Relaxed structures: R-3m Sb2Te3(0001) on R-3 CaPdF6(01-12)

7 cells of Sb2Te3(0001) on 4 of CaPdF6(01-12), with [5-4-10] along [01-1-1]; the film is strained by +3.1% and +0.7% in the plane and −2.4% along its normal. The learned potential PET-MAD placed the film on the substrate, for up to three pairs of terminations. DFT then relaxed up to 6 Å on each side of the interface, with the rest of the substrate held and the rest of the film rigid, and the same atoms of each slab alone.

The interface (20 Ca, 120 F, 20 Pd, 42 Sb and 63 Te atoms), relaxed in r2SCAN+rVV10:
265
Lattice="0 11.4085 0 -10.1161 -5.7043 0 0 0 61.44" pbc="T T F"
F -6.681 -0.025 6.829
F -1.623 -0.025 6.829
F -6.681 5.679 6.829
F -1.623 5.679 6.829
F -8.258 -2.047 7.821
F -9.078 0.579 7.846
F -4.02 0.579 7.846
F -8.258 3.657 7.821
F -3.2 3.657 7.821
F -9.078 6.283 7.846
F -4.02 6.283 7.846
F -3.2 9.361 7.821
Pd -7.537 -0.377 8.462
Pd -2.479 -0.377 8.462
Pd -7.537 5.327 8.462
Pd -2.479 5.327 8.462
Ca -10.022 -3.261 8.589
Ca -10.022 2.444 8.589
Ca -4.964 2.443 8.589
Ca -4.964 8.148 8.589
F -6.002 -1.341 9.073
F -6.835 1.287 9.105
F -1.777 1.287 9.105
F -6.002 4.363 9.073
F -0.944 4.363 9.073
F -6.835 6.991 9.105
F -1.777 6.991 9.105
F -0.944 10.067 9.073
F -8.384 -0.744 10.177
F -3.326 -0.744 10.177
F -8.384 4.961 10.177
F -3.326 4.961 10.177
F -9.229 -3.567 10.619
F -9.229 2.137 10.619
F -4.171 2.137 10.619
F -4.171 7.842 10.619
F -6.587 -2.942 11.615
F -6.587 2.762 11.615
F -1.529 2.762 11.615
F -1.529 8.467 11.615
F -5.749 0.155 11.664
F -0.691 0.155 11.664
F -5.749 5.86 11.664
F -0.691 5.86 11.664
Ca -7.587 -1.023 12.287
Ca -2.529 -1.023 12.287
Pd -5.058 1.829 12.287
Pd 0 1.829 12.287
Ca -7.587 4.681 12.287
Ca -2.529 4.681 12.287
Pd -5.058 7.533 12.287
Pd 0 7.533 12.287
F -8.572 -4.795 12.947
F -9.428 -2.198 12.899
F -4.369 -2.198 12.899
F -8.572 0.909 12.947
F -3.514 0.909 12.947
F -9.428 3.507 12.899
F -4.369 3.507 12.899
F -3.514 6.613 12.947
F -5.913 1.52 13.971
F -0.855 1.52 13.971
F -5.913 7.224 13.971
F -0.855 7.224 13.971
F -6.732 -1.324 14.365
F -6.732 4.38 14.365
F -1.674 4.38 14.365
F -1.674 10.085 14.365
F -8.276 -3.311 15.437
F -9.131 -0.713 15.39
F -4.073 -0.713 15.39
F -8.276 2.394 15.437
F -3.218 2.394 15.437
F -9.131 4.991 15.39
F -4.073 4.991 15.39
F -3.218 8.098 15.437
Pd -7.587 -1.633 16.05
Ca -5.058 1.219 16.05
Ca 0 1.219 16.05
Pd -7.587 4.071 16.05
Pd -2.529 4.071 16.05
Ca -5.058 6.923 16.05
Ca 0 6.923 16.05
Pd -2.529 9.776 16.05
F -6.043 -2.553 16.71
F -6.899 0.045 16.662
F -1.84 0.045 16.662
F -6.043 3.152 16.71
F -0.985 3.152 16.71
F -6.899 5.749 16.662
F -1.84 5.749 16.662
F -0.985 8.856 16.71
F -8.442 -1.942 17.734
F -8.442 3.762 17.734
F -3.384 3.762 17.734
F -3.384 9.467 17.734
F -9.261 -4.786 18.128
F -9.261 0.919 18.128
F -4.203 0.919 18.128
F -4.203 6.623 18.128
F -5.747 -1.068 19.2
F -6.602 1.529 19.153
F -1.544 1.529 19.153
F -5.747 4.636 19.2
F -0.689 4.636 19.2
F -6.602 7.233 19.153
F -1.544 7.234 19.153
F -0.689 10.34 19.2
Pd -10.088 -5.112 19.826
Ca -7.55 -2.24 19.828
Pd -5.049 0.619 19.824
Ca -7.541 3.446 19.811
Ca -2.487 3.439 19.819
Pd -5.035 6.294 19.821
Pd 0.001 6.311 19.816
Ca -2.499 9.176 19.812
F -9.383 2.267 20.503
F -4.315 2.282 20.494
F -9.25 -3.52 20.555
F -3.52 -0.329 20.622
F -4.164 7.859 20.592
F -8.586 -0.337 20.69
F -8.584 5.269 20.709
F -3.518 5.3 20.68
F -5.858 0.332 21.532
F -0.848 0.258 21.493
F -5.906 5.98 21.486
F -0.919 6.064 21.482
F -6.25 -2.44 21.72
F -1.252 3.283 21.719
F -6.891 3.154 21.948
F -2.468 9.412 22.172
Ca -9.309 0.326 22.924
Ca -9.251 5.819 22.937
Ca -4.16 6.037 22.895
Ca -4.093 -0.074 22.975
F -8.34 -1.678 23.14
F -0.098 8.134 23.149
F -2.518 1.441 23.237
F -7.519 7.084 23.213
F -3.153 4.115 23.361
Pd -6.745 -2.628 23.583
Pd -1.581 3.066 23.62
F -5.093 1.954 23.751
F -2.475 7.163 23.812
F -7.684 1.448 23.936
F -0.009 1.998 23.891
Pd -6.649 3.071 23.885
F -5.65 4.71 23.937
Pd -1.677 8.913 23.919
F -5.916 -0.948 23.986
F -0.661 4.712 24.044
F -5.128 7.82 23.965
F -8.213 4.179 24.084
F -0.846 10.631 24.052
F -3.241 -1.6 24.624
F -7.311 -2.802 25.39
F -1.999 2.859 25.469
F -0.957 8.449 25.639
F -6.471 3.029 25.788
Te -9.837 -2.18 27.211
Te -5.508 -1.313 27.227
Te -1.234 -0.441 27.236
Te -8.548 1.811 27.234
Te -4.096 2.657 27.244
Te -7.008 5.97 27.18
Te -2.742 6.712 27.215
Sb -7.492 -2.982 28.802
Sb -1.715 1.937 28.848
Sb -8.958 4.371 28.836
Sb -4.615 5.164 28.846
Sb -3.176 9.264 28.85
Sb -6.065 1.095 28.866
Sb -0.278 5.964 28.862
Te -9.402 -4.599 30.833
Te -8.024 -0.529 30.847
Te -3.667 0.293 30.821
Te -5.079 7.627 30.837
Te -0.767 8.447 30.848
Te -6.596 3.546 30.873
Te -2.269 4.373 30.907
Sb -9.954 -2.123 32.76
Sb -5.619 -1.309 32.76
Sb -1.283 -0.494 32.76
Sb -8.509 1.951 32.76
Sb -4.173 2.766 32.76
Sb -7.064 6.025 32.76
Sb -2.728 6.84 32.76
Te -7.549 -2.931 34.425
Te -6.104 1.143 34.425
Te -1.768 1.958 34.425
Te -8.994 4.403 34.425
Te -4.659 5.218 34.425
Te -0.323 6.032 34.425
Te -3.214 9.292 34.425
Te -9.454 -4.6 37.361
Te -8.009 -0.526 37.361
Te -3.673 0.289 37.361
Te -6.564 3.548 37.361
Te -2.228 4.363 37.361
Te -5.119 7.623 37.361
Te -0.783 8.438 37.361
Sb -9.939 -2.147 39.026
Sb -5.604 -1.332 39.026
Sb -1.268 -0.517 39.026
Sb -8.494 1.927 39.026
Sb -4.158 2.742 39.026
Sb -7.049 6.002 39.026
Sb -2.713 6.816 39.026
Te -7.538 -2.951 40.96
Te -6.093 1.123 40.96
Te -1.758 1.938 40.96
Te -8.983 4.383 40.96
Te -4.648 5.198 40.96
Te -0.312 6.013 40.96
Te -3.203 9.272 40.96
Sb -9.472 -4.568 42.895
Sb -8.027 -0.494 42.895
Sb -3.692 0.321 42.895
Sb -6.582 3.581 42.895
Sb -2.247 4.396 42.895
Sb -5.137 7.655 42.895
Sb -0.801 8.47 42.895
Te -9.958 -2.116 44.559
Te -5.622 -1.302 44.559
Te -1.287 -0.487 44.559
Te -8.512 1.958 44.559
Te -4.177 2.773 44.559
Te -7.067 6.032 44.559
Te -2.732 6.847 44.559
Te -7.527 -2.971 47.496
Te -6.082 1.104 47.496
Te -1.746 1.919 47.496
Te -8.972 4.363 47.496
Te -4.637 5.178 47.496
Te -0.301 5.993 47.496
Te -3.192 9.253 47.496
Sb -9.457 -4.592 49.161
Sb -8.012 -0.517 49.161
Sb -3.677 0.297 49.161
Sb -6.567 3.557 49.161
Sb -2.232 4.372 49.161
Sb -5.122 7.631 49.161
Sb -0.786 8.446 49.161
Te -9.958 -2.118 51.093
Te -5.623 -1.303 51.093
Te -1.287 -0.488 51.093
Te -8.513 1.957 51.093
Te -4.178 2.771 51.093
Te -7.068 6.031 51.093
Te -2.733 6.846 51.093
Sb -7.565 -2.91 53.036
Sb -6.12 1.165 53.036
Sb -1.784 1.98 53.036
Sb -9.01 4.424 53.036
Sb -4.674 5.239 53.036
Sb -0.339 6.054 53.036
Sb -3.229 9.314 53.036
Te -9.501 -4.529 54.692
Te -8.056 -0.455 54.692
Te -3.72 0.36 54.692
Te -6.61 3.62 54.692
Te -2.275 4.435 54.692
Te -5.165 7.694 54.692
Te -0.83 8.509 54.692

The strained slab of R-3m Sb2Te3(0001) alone (42 Sb and 63 Te atoms), relaxed in r2SCAN+rVV10:
105
Lattice="0 11.4085 0 -10.1161 -5.7043 0 0 0 40.96" pbc="T T F"
Te -9.917 -2.188 6.748
Te -5.583 -1.368 6.748
Te -1.246 -0.555 6.746
Te -8.473 1.888 6.748
Te -4.137 2.704 6.748
Te -2.691 6.777 6.747
Te -7.024 5.961 6.75
Sb -7.515 -2.982 8.405
Sb -6.072 1.094 8.407
Sb -1.736 1.907 8.407
Sb -8.962 4.353 8.406
Sb -4.626 5.167 8.406
Sb -0.289 5.983 8.404
Sb -3.18 9.242 8.405
Te -8.012 -0.52 10.35
Te -3.676 0.295 10.35
Te -2.229 4.373 10.349
Te -9.455 -4.593 10.351
Te -6.567 3.555 10.352
Te -5.122 7.631 10.35
Te -0.785 8.444 10.351
Sb -9.96 -2.119 12.282
Sb -5.625 -1.304 12.282
Sb -1.29 -0.489 12.282
Sb -8.515 1.955 12.282
Sb -4.18 2.77 12.282
Sb -7.07 6.03 12.282
Sb -2.735 6.845 12.282
Te -7.556 -2.927 13.947
Te -6.11 1.148 13.947
Te -1.775 1.962 13.947
Te -9.001 4.407 13.947
Te -4.665 5.222 13.947
Te -0.33 6.037 13.947
Te -3.22 9.296 13.947
Te -9.46 -4.596 16.884
Te -8.015 -0.522 16.884
Te -3.68 0.293 16.884
Te -6.57 3.553 16.884
Te -2.235 4.368 16.884
Te -5.125 7.627 16.884
Te -0.789 8.442 16.884
Sb -9.945 -2.143 18.549
Sb -5.61 -1.328 18.549
Sb -1.274 -0.513 18.549
Sb -8.5 1.932 18.549
Sb -4.165 2.747 18.549
Sb -7.055 6.006 18.549
Sb -2.72 6.821 18.549
Te -7.545 -2.947 20.483
Te -6.099 1.128 20.483
Te -1.764 1.943 20.483
Te -8.99 4.387 20.483
Te -4.654 5.202 20.483
Te -0.319 6.017 20.483
Te -3.209 9.277 20.483
Sb -9.479 -4.564 22.417
Sb -8.034 -0.489 22.417
Sb -3.698 0.326 22.417
Sb -6.588 3.585 22.417
Sb -2.253 4.4 22.417
Sb -5.143 7.66 22.417
Sb -0.808 8.475 22.417
Te -9.964 -2.112 24.082
Te -5.629 -1.297 24.082
Te -1.293 -0.482 24.082
Te -8.519 1.962 24.082
Te -4.183 2.777 24.082
Te -7.074 6.037 24.082
Te -2.738 6.852 24.082
Te -7.534 -2.966 27.018
Te -6.088 1.108 27.018
Te -1.753 1.923 27.018
Te -8.979 4.368 27.018
Te -4.643 5.183 27.018
Te -0.308 5.998 27.018
Te -3.198 9.257 27.018
Sb -9.464 -4.588 28.683
Sb -8.019 -0.513 28.683
Sb -3.683 0.302 28.683
Sb -6.573 3.561 28.683
Sb -2.238 4.376 28.683
Sb -5.128 7.636 28.683
Sb -0.793 8.451 28.683
Te -9.965 -2.114 30.616
Te -5.629 -1.299 30.616
Te -1.294 -0.484 30.616
Te -8.52 1.961 30.616
Te -4.184 2.776 30.616
Te -7.074 6.035 30.616
Te -2.739 6.85 30.616
Sb -7.571 -2.905 32.558
Sb -6.126 1.169 32.558
Sb -1.79 1.984 32.558
Sb -9.016 4.429 32.558
Sb -4.681 5.244 32.558
Sb -0.345 6.059 32.558
Sb -3.236 9.318 32.558
Te -9.507 -4.525 34.214
Te -8.062 -0.45 34.214
Te -3.726 0.365 34.214
Te -6.617 3.624 34.214
Te -2.281 4.439 34.214
Te -5.172 7.699 34.214
Te -0.836 8.514 34.214
